Relaxed structures: Fm-3m Mg2Sn(110) on P3221 SiO2(01-11)

2 cells of Mg2Sn(110) on 2 of SiO2(01-11), with [1-10] along [2-1-10]; the film is strained by +2.3% and +1.5% in the plane and −0.8% along its normal. The learned potential PET-MAD placed the film on the substrate, for up to three pairs of terminations. DFT then relaxed up to 6 Å on each side of the interface, with the rest of the substrate held and the rest of the film rigid, and the same atoms of each slab alone.

The interface (40 Mg, 72 O, 36 Si and 20 Sn atoms), relaxed in r2SCAN+rVV10:
168
Lattice="4.874 0 0 0 13.6808 0 0 0 56" pbc="T T F"
O 3.545 5.478 7.129
O 1.108 12.318 7.129
O 1.809 3.472 7.928
O 4.245 10.313 7.928
Si 2.731 4.816 8.243
Si 0.294 11.656 8.243
O 4.761 1.616 8.393
O 2.324 8.456 8.393
Si 1.31 2.265 8.813
Si 3.747 9.106 8.813
O 2.303 0.99 8.941
O 4.74 7.83 8.941
O 1.646 5.864 9.032
O 4.083 12.705 9.032
Si 3.807 0.562 9.098
Si 1.37 7.403 9.098
O 3.58 4.306 9.601
O 1.143 11.146 9.601
O 1.1 2.708 10.374
O 3.537 9.549 10.374
O 4.152 0.84 11.044
O 1.715 7.68 11.044
Si 3.594 4.703 11.132
Si 1.157 11.543 11.132
O 4.586 5.973 11.416
O 2.149 12.813 11.416
Si 0.173 2.236 11.566
Si 2.61 9.077 11.566
O 2.179 5.136 11.767
O 4.616 11.976 11.767
O 4.017 3.386 11.995
Si 1.16 6.329 11.986
O 1.58 10.226 11.995
Si 3.597 13.17 11.986
O 1.107 1.922 12.821
O 3.544 8.762 12.821
O 1.107 6.646 13.562
O 3.544 13.487 13.562
Si 1.132 2.183 14.417
Si 3.569 9.024 14.417
O 4.112 5.115 14.565
O 1.675 11.955 14.565
O 2.092 3.444 14.737
O 4.529 10.285 14.737
Si 0.173 6.402 14.852
Si 2.61 13.242 14.852
O 4.529 2.519 14.967
O 2.092 9.36 14.967
O 1.675 0.849 15.14
O 4.112 7.689 15.14
Si 3.569 3.78 15.288
Si 1.132 10.621 15.288
O 1.107 6.158 16.143
O 3.544 12.998 16.143
O 3.544 4.042 16.883
O 1.107 10.882 16.883
Si 1.132 6.419 17.738
Si 3.569 13.259 17.738
O 1.675 2.51 17.887
O 4.112 9.351 17.887
O 4.529 0.84 18.059
O 2.092 7.68 18.059
Si 2.61 3.797 18.174
Si 0.173 10.638 18.174
O 4.529 6.755 18.289
O 2.092 13.595 18.289
O 1.675 5.085 18.461
O 4.112 11.925 18.461
Si 1.132 1.176 18.61
Si 3.569 8.016 18.61
O 3.544 3.553 19.464
O 1.107 10.393 19.464
O 1.107 1.437 20.205
O 3.544 8.277 20.205
Si 3.595 3.824 21.067
Si 1.135 10.647 21.07
O 4.043 13.573 21.093
Si 0.115 1.152 21.443
O 4.58 5.065 21.408
O 1.748 6.745 21.409
O 2.088 11.908 21.387
Si 2.686 8.051 21.542
O 2.132 4.157 21.65
O 4.539 11.005 21.646
O 4.124 2.473 21.771
O 1.725 9.329 21.788
Si 3.559 12.271 21.927
Si 1.159 5.386 22.044
O 3.821 7.863 22.691
O 0.953 0.77 22.761
O 3.532 12.648 23.503
O 1.074 5.546 23.657
Si 1.13 1.203 24.292
O 2.175 2.425 24.289
Si 3.739 8.193 24.268
O 2.175 8.464 24.513
O 3.976 4.178 24.656
O 4.674 9.433 24.732
O 1.845 11.077 24.696
Si 0.098 5.423 24.941
Si 2.758 12.393 24.913
O 4.604 1.588 25.065
O 4.188 6.88 25.137
O 1.677 13.622 25.159
Si 3.408 2.783 25.302
Si 1.351 9.643 25.292
O 3.785 12.374 26.157
O 0.727 5.325 26.409
Mg 4.622 0.339 27.013
Mg 0.109 7.05 27.302
Mg 4.203 10.936 27.518
Sn 2.709 2.442 27.708
Sn 1.801 9.317 27.736
Mg 0.319 3.964 27.792
Sn 4.694 12.736 29.815
Mg 2.304 0.655 29.885
Sn 4.854 5.886 29.938
Mg 2.382 7.528 29.892
Mg 2.52 4.223 29.965
Mg 2.161 11.081 29.962
Mg 4.771 0.741 32.234
Sn 2.332 2.439 32.233
Mg 4.768 4.138 32.233
Mg 4.771 7.581 32.234
Sn 2.332 9.279 32.233
Mg 4.768 10.978 32.233
Mg 2.331 0.718 34.595
Mg 2.334 4.161 34.596
Sn 4.769 5.859 34.596
Mg 2.331 7.558 34.595
Mg 2.334 11.001 34.596
Sn 4.769 12.7 34.596
Mg 4.771 0.741 36.959
Sn 2.332 2.439 36.958
Mg 4.768 4.138 36.958
Mg 4.771 7.581 36.959
Sn 2.332 9.279 36.958
Mg 4.768 10.978 36.958
Mg 2.331 0.718 39.32
Mg 2.334 4.161 39.321
Sn 4.769 5.859 39.321
Mg 2.331 7.558 39.32
Mg 2.334 11.001 39.321
Sn 4.769 12.7 39.321
Mg 4.771 0.741 41.684
Sn 2.332 2.439 41.684
Mg 4.768 4.138 41.683
Mg 4.771 7.581 41.684
Sn 2.332 9.279 41.684
Mg 4.768 10.978 41.683
Mg 2.331 0.718 44.046
Mg 2.334 4.161 44.047
Sn 4.769 5.859 44.046
Mg 2.331 7.558 44.046
Mg 2.334 11.001 44.047
Sn 4.769 12.7 44.046
Mg 4.772 0.695 46.445
Sn 2.331 2.439 46.43
Mg 4.77 4.182 46.443
Mg 4.772 7.536 46.445
Sn 2.331 9.28 46.43
Mg 4.77 11.023 46.443
Mg 2.335 0.546 48.588
Mg 2.335 4.326 48.591
Mg 2.335 7.386 48.588
Mg 2.335 11.166 48.591
Sn 4.771 5.861 48.879
Sn 4.771 12.702 48.879

The strained slab of Fm-3m Mg2Sn(110) alone (40 Mg and 20 Sn atoms), relaxed in r2SCAN+rVV10:
60
Lattice="4.874 0 0 0 13.6808 0 0 0 34.56" pbc="T T F"
Sn 2.333 2.46 6.519
Sn 2.333 9.3 6.519
Mg 4.77 0.935 6.806
Mg 4.77 3.984 6.808
Mg 4.77 7.775 6.806
Mg 4.77 10.825 6.808
Mg 2.333 0.784 8.97
Mg 2.332 4.136 8.97
Sn 4.769 5.881 8.964
Mg 2.333 7.625 8.97
Mg 2.332 10.977 8.97
Sn 4.769 12.721 8.964
Mg 4.771 0.762 11.374
Sn 2.332 2.46 11.373
Mg 4.767 4.159 11.373
Mg 4.771 7.602 11.374
Sn 2.332 9.301 11.373
Mg 4.767 10.999 11.373
Mg 2.33 0.739 13.736
Mg 2.334 4.182 13.737
Sn 4.769 5.88 13.736
Mg 2.33 7.579 13.736
Mg 2.334 11.023 13.737
Sn 4.769 12.721 13.736
Mg 4.771 0.762 16.099
Sn 2.332 2.46 16.099
Mg 4.767 4.159 16.098
Mg 4.771 7.602 16.099
Sn 2.332 9.301 16.099
Mg 4.767 10.999 16.098
Mg 2.33 0.739 18.461
Mg 2.334 4.182 18.462
Sn 4.769 5.88 18.461
Mg 2.33 7.579 18.461
Mg 2.334 11.023 18.462
Sn 4.769 12.721 18.461
Mg 4.771 0.762 20.824
Sn 2.332 2.46 20.824
Mg 4.767 4.159 20.823
Mg 4.771 7.602 20.824
Sn 2.332 9.301 20.824
Mg 4.767 10.999 20.823
Mg 2.33 0.739 23.186
Mg 2.334 4.182 23.187
Sn 4.769 5.88 23.186
Mg 2.33 7.579 23.186
Mg 2.334 11.023 23.187
Sn 4.769 12.721 23.186
Mg 4.771 0.717 25.585
Sn 2.33 2.461 25.57
Mg 4.769 4.204 25.583
Mg 4.771 7.557 25.585
Sn 2.33 9.301 25.57
Mg 4.769 11.044 25.583
Mg 2.334 0.567 27.729
Mg 2.334 4.347 27.732
Mg 2.334 7.407 27.729
Mg 2.334 11.188 27.732
Sn 4.77 5.882 28.019
Sn 4.77 12.723 28.019
